Relaxed point defects in Mo2C (Pbcn)

Each is one defect in a periodic cell, named by the atoms that it adds and removes. Nearby atoms may have rearranged, and its site needn't be the most stable one. Unless it was free, the lattice is the bulk crystal's, which may come from another functional.

One interstitial C atom (C25Mo48), relaxed in r2SCAN with the lattice free:
73
Lattice="4.7666 -6.0369 5.204 4.7685 -6.0356 -5.2043 14.3024 -0.0002 -0.0026" pbc="T T T"
C 7.164 -6.797 -3.905
C 11.917 -6.792 -3.917
C 16.674 -6.785 -3.913
Mo 8.345 -8.319 -3.022
Mo 13.103 -8.319 -3.035
Mo 17.846 -8.319 -3.04
Mo 8.383 -5.319 -3.005
Mo 13.115 -5.303 -3.027
Mo 17.89 -5.316 -3.024
Mo 5.933 -6.778 -2.224
Mo 10.72 -6.807 -2.199
Mo 15.474 -6.779 -2.198
Mo 5.982 -3.782 -2.199
Mo 10.742 -3.778 -2.197
Mo 15.51 -3.752 -2.215
C 9.543 -8.339 -1.311
C 14.308 -8.317 -1.32
C 19.05 -8.31 -1.314
C 7.153 -5.32 -1.314
C 11.916 -5.309 -1.311
C 16.68 -5.301 -1.316
C 4.776 -2.308 -1.318
C 9.524 -2.298 -1.312
C 14.298 -2.285 -1.313
Mo 13.068 -0.75 -0.464
Mo 8.31 -9.834 -0.43
Mo 13.115 -9.777 -0.412
Mo 17.842 -9.795 -0.431
Mo 8.354 -6.81 -0.43
Mo 13.124 -6.785 -0.425
Mo 17.891 -6.773 -0.411
Mo 3.559 -3.781 -0.423
Mo 8.325 -3.774 -0.429
Mo 13.073 -3.753 -0.419
Mo 3.64 -0.78 -0.397
Mo 8.355 -0.75 -0.42
Mo 10.774 -11.325 0.397
Mo 15.484 -11.349 0.403
Mo 20.19 -11.347 0.429
Mo 10.742 -8.322 0.4
Mo 15.516 -8.339 0.391
Mo 20.25 -8.304 0.419
Mo 5.945 -5.322 0.39
Mo 10.71 -5.314 0.396
Mo 15.453 -5.303 0.383
Mo 5.98 -2.306 0.403
Mo 10.729 -2.295 0.404
Mo 15.525 -2.307 0.397
C 9.541 -9.825 1.285
C 14.31 -9.809 1.293
C 19.046 -9.798 1.294
C 7.158 -6.799 1.284
C 11.915 -6.793 1.286
C 16.669 -6.787 1.275
C 4.768 -3.786 1.289
C 9.536 -3.772 1.285
C 14.29 -3.765 1.279
Mo 8.407 -5.326 2.149
Mo 8.341 -8.345 2.164
Mo 13.086 -8.337 2.175
Mo 17.835 -8.333 2.18
Mo 13.11 -5.302 2.167
Mo 17.831 -5.283 2.181
Mo 5.994 -6.793 3.041
Mo 10.713 -6.796 3
Mo 15.422 -6.806 2.965
Mo 5.996 -3.804 3.003
Mo 10.751 -3.76 2.997
Mo 15.476 -3.737 2.998
C 4.765 -5.312 3.89
C 7.315 -5.316 3.895
C 11.915 -5.31 3.89
C 16.514 -5.309 3.884
